Relaxed structures from a DFT study of B on Si's site at the Si core of the basal 30° Shockley partial in SiC (P63mc)

They can include metastable forms and reference structures, such as a clean host or a free molecule. Learned potentials proposed many of the starting structures, and made any amorphous part.

The defect in the dipole's cell (BC448Si447, charge -1), relaxed in r2SCAN:
896
Lattice="19.1785 -20.1684 -0.681 18.2296 20.1684 0.7312 0 0 12.3107" pbc="T T T"
Si 11.87 0.264 0.047
Si 20.824 -2.193 0.133
C 15.398 -0.33 0.088
C 17.264 -17.956 0.191
Si 20.831 -17.333 0.195
C 20.886 -15.442 0.249
C 20.899 -5.35 0.242
Si 19.108 -4.726 0.229
C 19.056 -2.832 0.159
C 24.434 -2.798 0.186
Si 15.495 -2.219 0.194
Si 26.209 -2.125 0.198
C 15.549 -15.434 0.285
Si 19.11 -14.809 0.259
C 19.14 -12.913 0.29
C 24.501 -12.927 0.314
Si 15.582 -12.289 0.325
Si 20.924 -12.289 0.291
C 15.592 -10.404 0.325
C 20.932 -10.398 0.303
Si 17.368 -9.772 0.302
Si 22.714 -9.76 0.324
C 17.363 -7.879 0.285
C 22.707 -7.86 0.318
Si 15.583 -7.261 0.299
Si 20.92 -7.24 0.284
C 15.564 -5.375 0.272
Si 13.783 -4.757 0.312
Si 24.474 -4.689 0.279
C 13.744 -2.863 0.276
Si 10.251 -2.32 0.337
C 13.805 -12.904 0.364
C 10.255 -10.397 0.427
C 26.288 -10.403 0.384
Si 12.034 -9.78 0.376
C 12.033 -7.895 0.357
Si 10.252 -7.29 0.417
Si 26.285 -7.207 0.392
C 10.25 -5.415 0.421
C 26.28 -5.298 0.359
Si 28.071 -9.766 0.451
C 28.066 -7.855 0.477
Si 8.479 -4.788 0.496
Si 29.892 -4.693 0.543
C 8.487 -2.908 0.535
C 31.671 -5.349 0.596
C 29.935 -2.796 0.602
Si 8.667 0.246 0.592
C 3.218 -2.846 0.665
Si 4.997 -2.224 0.65
Si 31.746 -2.186 0.689
C 5.072 -0.329 0.748
C 31.869 -0.293 0.835
Si 3.322 0.311 0.777
Si 35.415 0.322 0.837
Si 30.122 0.352 0.904
C 3.423 2.202 0.873
Si 7.05 2.786 0.938
C 8.848 2.114 0.989
C 30.176 2.246 1.015
Si 33.73 2.845 0.96
C 7.09 4.684 0.996
Si 5.302 5.338 0.964
Si 7.112 7.861 1.041
Si 28.429 2.972 1.115
Si 10.7 5.296 1.123
Si 32.011 5.373 1.069
C 10.69 7.211 1.124
C 25.05 2.29 1.224
C 28.488 4.828 1.163
Si 26.692 5.381 1.211
C 26.704 7.279 1.225
Si 12.474 7.853 1.206
Si 28.48 7.892 1.17
C 12.465 9.753 1.216
Si 24.928 10.392 1.226
C 24.929 12.277 1.223
Si 12.471 12.925 1.248
Si 23.274 2.862 1.349
C 12.499 4.683 1.259
C 23.186 4.751 1.32
Si 16.082 5.349 1.328
Si 21.417 5.367 1.34
C 16.054 7.245 1.284
C 21.386 7.262 1.309
Si 17.831 7.874 1.304
Si 23.161 7.883 1.28
C 17.818 9.765 1.293
C 23.151 9.77 1.264
Si 14.249 10.39 1.262
Si 19.598 10.396 1.292
C 14.252 12.291 1.282
C 19.603 12.291 1.299
Si 17.827 12.914 1.308
Si 23.159 12.904 1.269
C 17.851 14.804 1.339
C 23.173 14.789 1.3
Si 16.079 15.439 1.339
Si 21.409 15.429 1.337
Si 25.082 0.399 1.414
C 14.343 2.189 1.423
C 19.711 2.217 1.428
Si 12.527 2.785 1.355
Si 17.926 2.837 1.428
C 17.868 4.726 1.359
C 16.129 17.334 1.4
Si 17.919 17.964 1.417
C 23.351 -0.287 1.524
Si 19.814 0.323 1.535
C 17.999 19.859 1.495
C 18.063 -0.32 1.575
Si 14.456 0.298 1.601
C 19.927 -17.959 1.72
Si 18.161 -17.329 1.738
C 16.397 -2.846 1.732
C 21.735 -2.817 1.695
Si 18.155 -2.208 1.686
Si 23.508 -2.167 1.687
C 12.665 -0.352 1.695
C 18.213 -15.439 1.793
Si 16.442 -14.806 1.823
Si 21.79 -14.815 1.797
C 21.818 -12.916 1.828
Si 18.25 -12.29 1.834
C 18.26 -10.401 1.84
Si 20.039 -9.766 1.838
C 14.695 -7.881 1.847
C 20.032 -7.871 1.824
Si 18.249 -7.251 1.816
C 18.227 -5.364 1.78
C 23.583 -5.333 1.82
Si 16.444 -4.738 1.793
Si 21.785 -4.711 1.775
C 27.206 -2.721 1.817
Si 12.83 -2.235 1.808
C 16.47 -12.913 1.854
Si 12.919 -12.278 1.913
Si 23.606 -12.293 1.85
C 12.927 -10.399 1.906
C 23.61 -10.396 1.869
Si 14.701 -9.773 1.867
Si 25.394 -9.758 1.914
C 25.388 -7.847 1.92
Si 12.913 -7.269 1.883
Si 23.598 -7.226 1.861
C 12.895 -5.38 1.867
Si 11.114 -4.761 1.944
Si 27.19 -4.648 1.904
Si 9.363 -9.781 1.974
C 9.362 -7.902 1.962
Si 7.589 -7.281 2.022
Si 28.965 -7.221 2.034
C 7.598 -5.403 2.045
C 11.068 -2.833 1.951
C 28.975 -5.316 2.051
Si 5.838 -4.753 2.105
Si 7.665 -2.261 2.117
Si 29.046 -2.152 2.144
Si 32.578 -4.72 2.159
C 5.875 -2.858 2.163
C 32.628 -2.823 2.227
Si 2.345 -2.21 2.216
C 7.825 -0.369 2.195
Si 34.426 -2.199 2.266
C 2.417 -0.314 2.293
Si 0.663 0.318 2.316
Si 6.024 0.286 2.277
Si 27.628 0.564 2.341
C 34.514 -0.304 2.364
Si 32.751 0.332 2.399
C 6.124 2.174 2.444
Si 4.342 2.819 2.429
C 29.266 -0.29 2.452
C 32.833 2.221 2.492
C 4.393 4.712 2.487
Si 9.782 2.726 2.62
Si 31.071 2.861 2.557
C 9.792 4.645 2.626
C 31.12 4.751 2.613
Si 8.001 5.309 2.559
C 8.008 7.221 2.585
C 27.618 2.376 2.707
Si 29.36 5.414 2.69
C 29.375 7.294 2.703
Si 9.793 7.85 2.653
C 9.787 9.755 2.68
Si 11.569 10.393 2.746
Si 25.846 2.915 2.777
C 25.828 4.79 2.796
Si 13.398 5.328 2.8
Si 24.059 5.389 2.84
C 13.376 7.23 2.761
C 24.043 7.278 2.821
Si 15.156 7.865 2.811
Si 20.498 7.88 2.845
Si 25.82 7.89 2.771
C 15.144 9.759 2.807
C 20.487 9.769 2.829
C 25.816 9.77 2.757
Si 16.927 10.393 2.829
Si 22.265 10.396 2.807
C 11.569 12.301 2.772
C 16.931 12.291 2.842
C 22.268 12.287 2.81
Si 15.152 12.916 2.831
Si 20.496 12.912 2.839
C 11.609 2.135 2.897
C 22.373 2.233 2.92
Si 20.594 2.847 2.948
C 15.193 4.713 2.868
C 20.532 4.736 2.892
Si 18.753 5.359 2.89
C 18.723 7.254 2.85
C 15.176 14.808 2.862
C 20.516 14.8 2.87
Si 18.748 15.435 2.888
C 18.793 17.329 2.945
C 26.054 -0.239 2.986
Si 22.456 0.342 3.042
C 17.042 2.206 2.976
Si 15.245 2.823 2.951
C 15.407 -0.334 3.132
C 20.705 -0.308 3.093
Si 17.155 0.311 3.089
C 19.053 -2.832 3.239
Si 20.82 -2.194 3.213
C 17.263 -17.956 3.267
Si 20.832 -17.334 3.271
C 20.886 -15.443 3.326
Si 19.11 -14.81 3.337
C 15.565 -5.376 3.346
C 20.898 -5.352 3.321
Si 19.107 -4.726 3.308
C 13.745 -2.867 3.333
C 24.45 -2.784 3.261
Si 15.495 -2.222 3.259
Si 26.236 -2.104 3.276
Si 11.794 0.254 3.296
C 15.549 -15.434 3.361
C 13.805 -12.904 3.441
C 19.14 -12.914 3.368
C 24.499 -12.924 3.391
Si 15.582 -12.289 3.4
Si 20.924 -12.289 3.369
C 15.592 -10.404 3.4
C 20.932 -10.398 3.38
Si 17.368 -9.772 3.379
Si 22.714 -9.762 3.401
C 12.034 -7.894 3.434
C 17.363 -7.879 3.361
C 22.706 -7.862 3.396
Si 15.583 -7.261 3.376
Si 20.919 -7.241 3.362
C 26.283 -5.298 3.435
Si 13.784 -4.759 3.384
Si 24.48 -4.683 3.355
C 10.256 -10.391 3.505
C 26.288 -10.403 3.462
Si 12.035 -9.777 3.452
Si 28.071 -9.766 3.528
Si 10.252 -7.29 3.485
Si 26.285 -7.207 3.469
C 10.248 -5.418 3.492
C 28.067 -7.855 3.554
Si 8.476 -4.794 3.584
Si 29.891 -4.696 3.626
C 8.475 -2.919 3.646
Si 10.23 -2.318 3.598
C 31.671 -5.35 3.675
C 3.219 -2.845 3.737
C 29.933 -2.801 3.693
Si 4.998 -2.223 3.719
Si 31.743 -2.184 3.774
C 5.081 -0.328 3.792
Si 3.326 0.311 3.834
Si 8.594 0.261 3.841
C 31.855 -0.292 3.932
Si 35.416 0.322 3.914
C 3.425 2.201 3.948
Si 30.093 0.356 4.002
Si 7.036 2.802 4.023
Si 33.729 2.846 4.035
Si 5.299 5.343 4.043
C 8.812 2.137 4.085
C 30.2 2.242 4.108
C 7.082 4.694 4.075
Si 32.012 5.372 4.145
Si 7.111 7.861 4.118
C 10.219 -0.508 4.16
Si 28.465 2.929 4.225
C 28.485 4.804 4.245
Si 10.701 5.296 4.197
C 10.691 7.211 4.2
Si 28.485 7.902 4.249
C 12.505 4.688 4.33
Si 26.709 5.408 4.313
C 26.709 7.292 4.308
Si 12.474 7.852 4.284
C 12.465 9.753 4.294
C 23.15 9.774 4.343
Si 14.249 10.39 4.34
Si 24.928 10.393 4.303
C 24.93 12.278 4.299
Si 12.471 12.925 4.326
Si 23.159 12.905 4.345
C 25.002 2.265 4.379
Si 12.541 2.795 4.426
Si 23.233 2.864 4.442
C 17.868 4.725 4.437
C 23.184 4.754 4.399
Si 16.081 5.347 4.406
Si 21.41 5.37 4.419
C 16.053 7.244 4.362
C 21.385 7.264 4.387
Si 17.831 7.874 4.382
Si 23.157 7.892 4.36
C 17.818 9.764 4.37
Si 19.599 10.396 4.37
C 14.252 12.291 4.36
C 19.603 12.291 4.377
Si 17.827 12.914 4.386
C 17.851 14.804 4.417
C 23.174 14.79 4.373
Si 16.079 15.439 4.416
Si 21.409 15.429 4.412
Si 25.117 0.377 4.492
C 14.361 2.191 4.496
C 19.712 2.217 4.506
Si 17.925 2.835 4.505
C 16.13 17.334 4.477
Si 17.919 17.964 4.494
C 23.366 -0.287 4.587
Si 19.805 0.322 4.614
C 17.999 19.859 4.574
C 18.046 -0.319 4.656
Si 14.541 0.297 4.663
C 19.929 -17.961 4.797
Si 18.161 -17.33 4.816
C 16.386 -2.842 4.811
C 21.736 -2.818 4.77
Si 18.148 -2.207 4.764
Si 23.509 -2.167 4.761
C 12.85 -0.367 4.751
C 18.213 -15.44 4.87
Si 16.441 -14.807 4.901
Si 21.787 -14.811 4.875
C 16.469 -12.912 4.932
C 21.817 -12.914 4.906
Si 18.249 -12.29 4.912
Si 23.605 -12.293 4.929
C 18.259 -10.401 4.917
C 23.61 -10.396 4.947
Si 14.706 -9.778 4.944
Si 20.038 -9.767 4.916
C 14.706 -7.894 4.925
C 20.03 -7.871 4.902
Si 18.247 -7.251 4.894
Si 23.599 -7.227 4.937
C 12.929 -5.419 4.944
C 18.224 -5.363 4.858
C 23.584 -5.333 4.894
Si 16.439 -4.737 4.871
Si 21.786 -4.712 4.852
C 27.197 -2.728 4.898
Si 12.876 -2.262 4.881
Si 12.922 -12.277 4.991
C 12.929 -10.397 4.984
Si 25.394 -9.758 4.992
C 9.365 -7.892 5.04
C 25.389 -7.846 4.998
Si 12.93 -7.288 4.961
Si 11.155 -4.84 5.018
Si 27.187 -4.652 4.982
C 11.169 -3.009 5.02
Si 9.365 -9.775 5.053
Si 7.588 -7.282 5.101
Si 28.964 -7.222 5.112
C 7.59 -5.408 5.125
C 28.972 -5.32 5.13
Si 5.828 -4.759 5.183
Si 32.58 -4.722 5.237
C 5.843 -2.871 5.243
Si 7.602 -2.253 5.199
Si 29.019 -2.143 5.223
C 32.634 -2.827 5.303
Si 2.352 -2.21 5.293
Si 34.429 -2.2 5.343
C 7.614 -0.359 5.295
C 2.435 -0.314 5.369
C 34.523 -0.306 5.44
Si 0.67 0.317 5.393
Si 5.928 0.302 5.368
C 29.16 -0.261 5.516
Si 32.767 0.332 5.47
C 6.1 2.187 5.524
Si 4.331 2.831 5.509
C 32.844 2.221 5.572
Si 31.089 2.863 5.639
C 4.387 4.72 5.565
Si 8.003 5.31 5.636
Si 9.801 2.739 5.687
C 9.798 4.652 5.702
C 31.125 4.752 5.691
C 8.008 7.222 5.663
Si 9.793 7.849 5.731
C 27.591 2.375 5.779
Si 29.367 5.419 5.764
C 13.375 7.228 5.84
C 29.377 7.297 5.778
C 9.787 9.755 5.757
C 25.817 9.777 5.836
Si 11.57 10.393 5.823
C 11.569 12.3 5.85
C 10.245 -0.516 5.9
Si 25.836 2.927 5.9
C 15.192 4.712 5.949
C 25.823 4.798 5.877
Si 13.396 5.325 5.881
Si 24.053 5.397 5.923
C 18.723 7.255 5.928
C 24.043 7.283 5.898
Si 15.156 7.864 5.889
Si 20.498 7.882 5.924
Si 25.819 7.899 5.853
C 15.144 9.758 5.885
C 20.487 9.77 5.907
Si 16.927 10.393 5.907
Si 22.265 10.399 5.887
C 16.931 12.29 5.92
C 22.269 12.29 5.888
Si 15.152 12.915 5.908
Si 20.496 12.913 5.917
C 15.177 14.807 5.94
C 20.517 14.801 5.947
C 25.946 -0.281 6.048
C 11.639 2.153 5.956
C 22.367 2.231 6.009
Si 15.242 2.822 6.032
Si 20.589 2.847 6.031
C 20.532 4.736 5.971
Si 18.752 5.359 5.968
Si 18.749 15.436 5.965
C 18.796 17.331 6.023
Si 22.465 0.338 6.115
Si 27.587 0.559 6.144
C 17.042 2.207 6.059
C 15.399 -0.33 6.243
C 20.712 -0.31 6.166
Si 11.871 0.264 6.203
Si 17.152 0.312 6.188
C 17.265 -17.957 6.347
Si 20.831 -17.333 6.35
C 19.055 -2.832 6.314
C 24.432 -2.798 6.341
Si 15.495 -2.219 6.349
Si 20.822 -2.196 6.289
C 15.549 -15.434 6.441
C 20.885 -15.442 6.404
Si 19.11 -14.809 6.415
C 19.14 -12.913 6.446
Si 20.924 -12.289 6.447
C 17.363 -7.879 6.44
Si 20.919 -7.241 6.439
C 15.564 -5.375 6.427
C 20.898 -5.352 6.398
Si 19.108 -4.726 6.385
Si 24.474 -4.691 6.434
C 13.744 -2.863 6.431
Si 26.208 -2.129 6.353
C 13.805 -12.904 6.52
C 24.501 -12.927 6.469
Si 15.582 -12.289 6.48
C 15.592 -10.404 6.48
C 20.932 -10.398 6.458
C 26.288 -10.403 6.54
Si 12.035 -9.777 6.531
Si 17.368 -9.772 6.458
Si 22.714 -9.761 6.479
C 12.034 -7.893 6.512
C 22.707 -7.86 6.473
Si 15.583 -7.261 6.454
Si 26.285 -7.207 6.548
C 26.281 -5.297 6.515
Si 13.783 -4.757 6.467
Si 10.251 -2.32 6.493
C 10.257 -10.392 6.583
Si 28.071 -9.766 6.606
C 28.066 -7.855 6.633
Si 10.253 -7.289 6.573
C 10.25 -5.415 6.577
Si 8.479 -4.788 6.651
Si 29.892 -4.695 6.699
C 8.487 -2.908 6.691
Si 8.667 0.246 6.747
C 31.671 -5.35 6.752
C 3.218 -2.846 6.821
C 29.937 -2.8 6.76
Si 4.997 -2.224 6.805
Si 31.749 -2.189 6.846
C 5.071 -0.329 6.903
Si 3.322 0.311 6.932
C 31.876 -0.296 6.992
Si 35.415 0.321 6.993
C 3.423 2.202 7.028
Si 30.136 0.347 7.066
C 8.848 2.114 7.144
Si 7.05 2.786 7.093
Si 33.731 2.845 7.117
Si 5.302 5.338 7.12
C 30.199 2.244 7.181
C 7.09 4.684 7.151
Si 32.012 5.373 7.226
Si 7.112 7.861 7.196
Si 28.473 2.972 7.302
C 28.49 4.828 7.318
Si 10.7 5.296 7.278
C 10.69 7.211 7.28
Si 28.486 7.9 7.329
C 12.499 4.683 7.414
Si 26.707 5.415 7.401
C 16.054 7.245 7.44
C 26.709 7.295 7.387
Si 12.474 7.853 7.362
Si 23.157 7.892 7.441
C 12.465 9.753 7.372
C 17.819 9.765 7.448
C 23.15 9.774 7.421
Si 14.249 10.39 7.417
Si 19.599 10.397 7.448
Si 24.928 10.393 7.384
C 14.252 12.291 7.437
C 24.929 12.277 7.379
Si 12.471 12.925 7.404
Si 23.159 12.904 7.425
C 25.004 2.255 7.487
Si 12.528 2.785 7.51
Si 23.233 2.864 7.534
C 17.869 4.726 7.515
C 23.185 4.753 7.478
Si 16.082 5.348 7.484
Si 21.411 5.37 7.5
C 21.385 7.264 7.465
Si 17.832 7.874 7.46
C 19.603 12.291 7.455
Si 17.827 12.914 7.464
C 17.851 14.804 7.495
C 23.173 14.789 7.456
Si 16.079 15.439 7.494
Si 21.409 15.429 7.492
Si 25.076 0.36 7.6
C 14.344 2.189 7.578
C 19.717 2.217 7.588
Si 17.928 2.837 7.585
C 16.129 17.334 7.555
Si 17.919 17.964 7.572
C 18.064 -0.32 7.731
C 23.345 -0.296 7.684
Si 19.816 0.323 7.693
C 17.999 19.859 7.65
Si 18.155 -2.208 7.842
Si 23.504 -2.175 7.846
C 12.665 -0.352 7.85
Si 14.456 0.298 7.756
C 19.928 -17.959 7.875
Si 18.161 -17.329 7.894
C 18.213 -15.439 7.948
C 18.227 -5.364 7.936
Si 16.444 -4.738 7.948
Si 21.784 -4.714 7.931
C 16.397 -2.845 7.888
C 21.732 -2.821 7.851
Si 16.442 -14.806 7.979
Si 21.79 -14.815 7.952
C 16.47 -12.913 8.01
C 21.818 -12.916 7.983
Si 18.25 -12.29 7.99
Si 23.606 -12.293 8.006
C 18.26 -10.401 7.995
C 23.61 -10.396 8.024
Si 14.701 -9.773 8.022
Si 20.039 -9.766 7.994
C 14.695 -7.881 8.002
C 20.032 -7.871 7.98
Si 12.913 -7.268 8.039
Si 18.249 -7.251 7.972
Si 23.598 -7.226 8.017
C 12.895 -5.38 8.023
C 23.583 -5.332 7.975
C 27.204 -2.716 7.975
Si 12.83 -2.235 7.963
Si 12.92 -12.278 8.07
C 12.927 -10.399 8.062
Si 9.363 -9.78 8.131
Si 25.394 -9.758 8.069
C 9.362 -7.901 8.117
C 25.388 -7.847 8.076
Si 11.114 -4.76 8.099
Si 27.189 -4.647 8.061
C 11.068 -2.833 8.106
Si 7.589 -7.281 8.178
Si 28.964 -7.22 8.19
C 7.598 -5.403 8.2
C 28.974 -5.316 8.207
Si 5.838 -4.753 8.26
Si 32.578 -4.72 8.315
C 5.875 -2.858 8.319
Si 7.665 -2.261 8.272
Si 29.047 -2.153 8.301
C 32.629 -2.824 8.384
Si 2.345 -2.21 8.371
Si 34.427 -2.2 8.422
C 7.825 -0.369 8.35
C 2.417 -0.314 8.448
Si 6.024 0.286 8.432
C 34.516 -0.305 8.521
Si 0.663 0.318 8.471
Si 27.632 0.559 8.506
C 29.271 -0.291 8.61
Si 32.754 0.331 8.559
C 6.124 2.174 8.6
Si 4.342 2.819 8.585
C 4.393 4.712 8.643
C 32.837 2.221 8.653
Si 31.077 2.862 8.728
Si 8.001 5.309 8.715
C 8.008 7.221 8.74
Si 9.782 2.726 8.775
C 9.792 4.645 8.781
C 31.122 4.751 8.77
Si 9.793 7.85 8.808
C 9.787 9.755 8.835
C 27.62 2.374 8.861
Si 29.362 5.414 8.854
C 13.376 7.23 8.916
C 29.375 7.294 8.859
Si 25.82 7.891 8.938
C 25.816 9.771 8.915
Si 11.569 10.394 8.901
C 11.569 12.301 8.928
Si 25.849 2.916 9.027
C 15.193 4.713 9.023
C 25.83 4.791 8.953
Si 13.398 5.328 8.955
Si 18.753 5.358 9.047
Si 24.06 5.39 9.005
C 18.723 7.254 9.006
C 24.044 7.279 8.975
Si 15.157 7.865 8.967
Si 20.498 7.881 9.003
C 15.144 9.759 8.962
C 20.487 9.769 8.985
Si 16.927 10.393 8.984
Si 22.265 10.397 8.966
C 16.931 12.291 8.998
C 22.268 12.288 8.967
Si 15.152 12.916 8.986
Si 20.496 12.912 8.995
C 15.176 14.808 9.018
C 20.516 14.8 9.025
Si 18.748 15.435 9.043
C 11.609 2.135 9.052
C 17.042 2.206 9.132
C 22.38 2.233 9.1
Si 15.245 2.823 9.106
Si 20.597 2.847 9.116
C 20.532 4.736 9.051
C 18.793 17.329 9.101
C 26.053 -0.235 9.155
Si 17.156 0.311 9.245
Si 22.459 0.342 9.209
C 15.407 -0.334 9.288
C 20.707 -0.308 9.25
C 17.265 -17.956 9.424
Si 20.833 -17.334 9.426
C 19.054 -2.832 9.395
C 24.449 -2.783 9.417
Si 15.495 -2.222 9.414
Si 20.821 -2.193 9.37
Si 26.234 -2.102 9.44
C 15.55 -15.434 9.518
C 20.886 -15.443 9.481
Si 19.111 -14.809 9.492
C 19.14 -12.914 9.523
C 24.499 -12.924 9.547
Si 20.924 -12.289 9.524
C 20.932 -10.398 9.535
Si 17.368 -9.772 9.534
C 17.363 -7.879 9.516
Si 15.583 -7.261 9.532
Si 20.919 -7.241 9.518
C 15.565 -5.376 9.502
C 20.898 -5.351 9.477
Si 13.784 -4.759 9.54
Si 19.107 -4.726 9.464
Si 24.48 -4.683 9.512
C 13.745 -2.867 9.488
Si 11.794 0.254 9.451
C 13.806 -12.904 9.597
Si 15.582 -12.289 9.556
C 15.593 -10.404 9.555
C 26.288 -10.403 9.617
Si 12.034 -9.779 9.607
Si 22.714 -9.762 9.557
C 12.033 -7.895 9.589
C 22.706 -7.861 9.551
Si 10.252 -7.291 9.641
Si 26.285 -7.207 9.624
C 10.248 -5.418 9.647
C 26.282 -5.298 9.591
C 10.255 -10.395 9.661
Si 28.071 -9.766 9.684
C 28.067 -7.855 9.71
Si 8.476 -4.794 9.74
C 31.67 -5.349 9.83
Si 29.89 -4.694 9.783
C 8.474 -2.919 9.801
Si 10.23 -2.318 9.753
C 3.219 -2.845 9.892
C 29.931 -2.799 9.851
Si 4.998 -2.223 9.875
Si 31.742 -2.183 9.931
C 5.081 -0.328 9.947
Si 3.326 0.311 9.989
Si 8.594 0.261 9.996
C 31.853 -0.29 10.089
Si 35.417 0.322 10.071
C 3.426 2.201 10.103
Si 30.089 0.36 10.165
C 8.812 2.137 10.241
Si 7.036 2.802 10.178
Si 33.731 2.846 10.194
C 7.082 4.694 10.23
Si 5.299 5.343 10.198
C 10.219 -0.508 10.315
C 30.185 2.244 10.271
Si 32.012 5.373 10.303
Si 7.111 7.861 10.274
Si 28.432 2.926 10.412
C 28.484 4.803 10.4
Si 10.701 5.296 10.352
C 10.691 7.211 10.356
Si 12.474 7.852 10.439
Si 28.48 7.895 10.408
C 12.465 9.753 10.449
C 12.504 4.688 10.485
Si 26.696 5.379 10.501
C 16.053 7.245 10.517
C 21.386 7.263 10.543
C 26.706 7.279 10.47
Si 17.831 7.874 10.538
Si 23.161 7.884 10.521
C 17.818 9.764 10.526
C 23.151 9.77 10.5
Si 14.249 10.39 10.495
Si 19.598 10.396 10.526
Si 24.928 10.393 10.461
C 14.252 12.291 10.515
C 19.603 12.291 10.533
C 24.929 12.278 10.455
Si 12.471 12.925 10.481
Si 17.827 12.914 10.542
Si 23.159 12.905 10.501
C 23.174 14.79 10.529
C 25.063 2.313 10.648
Si 12.54 2.795 10.581
Si 23.277 2.866 10.627
C 17.867 4.725 10.593
C 23.185 4.754 10.556
Si 16.081 5.347 10.562
Si 21.417 5.368 10.578
C 17.851 14.804 10.573
Si 16.079 15.439 10.572
Si 21.409 15.429 10.567
C 16.13 17.334 10.633
C 23.376 -0.276 10.746
Si 25.132 0.421 10.68
C 14.36 2.191 10.65
C 19.709 2.216 10.664
Si 17.924 2.835 10.662
Si 17.919 17.964 10.65
C 17.999 19.859 10.729
C 18.045 -0.319 10.811
Si 14.54 0.297 10.819
Si 19.805 0.323 10.771
C 21.74 -2.814 10.926
Si 18.148 -2.207 10.92
Si 23.515 -2.157 10.918
C 12.849 -0.367 10.907
C 19.93 -17.96 10.952
Si 18.162 -17.33 10.972
C 18.214 -15.44 11.026
Si 21.788 -14.811 11.031
Si 18.247 -7.251 11.05
C 18.224 -5.363 11.014
C 23.584 -5.333 11.049
Si 16.439 -4.737 11.026
Si 21.788 -4.709 11.007
C 16.386 -2.842 10.967
Si 12.876 -2.262 11.037
Si 16.442 -14.806 11.057
C 16.47 -12.912 11.088
C 21.817 -12.914 11.062
Si 12.92 -12.278 11.146
Si 18.25 -12.29 11.067
Si 23.605 -12.293 11.084
C 12.928 -10.398 11.139
C 18.259 -10.401 11.073
C 23.61 -10.396 11.103
Si 14.706 -9.779 11.1
Si 20.038 -9.767 11.071
Si 25.394 -9.758 11.147
C 14.706 -7.894 11.08
C 20.03 -7.871 11.058
Si 12.93 -7.289 11.116
Si 23.599 -7.226 11.093
C 12.929 -5.42 11.1
Si 27.187 -4.651 11.138
C 27.195 -2.73 11.053
Si 9.364 -9.778 11.208
C 9.365 -7.894 11.196
C 25.389 -7.846 11.153
Si 11.155 -4.84 11.173
C 11.169 -3.01 11.176
Si 7.588 -7.283 11.256
Si 28.964 -7.222 11.267
C 7.59 -5.408 11.281
C 28.972 -5.321 11.285
Si 5.828 -4.759 11.339
Si 32.58 -4.72 11.392
C 5.843 -2.871 11.398
Si 7.602 -2.253 11.354
Si 2.352 -2.21 11.449
Si 29.012 -2.133 11.38
C 32.633 -2.826 11.459
Si 34.428 -2.199 11.498
C 7.614 -0.359 11.451
C 2.435 -0.314 11.525
Si 0.671 0.317 11.548
Si 5.928 0.302 11.523
C 34.522 -0.305 11.596
Si 32.765 0.333 11.626
C 29.141 -0.247 11.67
C 6.1 2.187 11.68
C 32.84 2.223 11.728
Si 4.332 2.831 11.665
C 4.387 4.72 11.721
Si 9.801 2.739 11.843
Si 31.08 2.863 11.795
C 31.124 4.752 11.846
Si 8.003 5.31 11.792
C 8.008 7.222 11.818
C 27.469 2.422 11.934
C 9.797 4.652 11.858
Si 29.363 5.415 11.919
C 29.378 7.294 11.933
Si 9.793 7.849 11.886
C 9.787 9.755 11.913
B 25.859 2.944 12.024
C 25.827 4.682 12.029
Si 13.396 5.325 12.036
C 13.375 7.228 11.995
Si 15.156 7.864 12.044
Si 25.819 7.893 12.008
C 15.143 9.758 12.04
C 25.817 9.774 11.991
Si 11.569 10.393 11.979
Si 22.265 10.397 12.042
C 11.569 12.3 12.005
C 22.269 12.289 12.044
C 10.245 -0.516 12.055
C 11.639 2.153 12.112
C 15.192 4.712 12.104
C 20.531 4.736 12.126
Si 18.753 5.359 12.123
Si 24.088 5.36 12.077
C 18.723 7.255 12.083
C 24.051 7.266 12.053
Si 20.499 7.88 12.079
C 20.487 9.769 12.063
Si 16.926 10.393 12.062
C 16.931 12.29 12.075
Si 15.152 12.915 12.064
Si 20.496 12.912 12.072
C 15.177 14.807 12.095
C 20.517 14.801 12.103
Si 18.749 15.435 12.121
C 25.95 -0.292 12.206
C 17.039 2.206 12.214
C 22.363 2.234 12.163
Si 15.241 2.822 12.187
Si 20.592 2.847 12.186
C 18.796 17.331 12.178
C 20.712 -0.308 12.322
Si 17.151 0.312 12.343
Si 22.466 0.346 12.27
Si 27.558 0.606 12.288
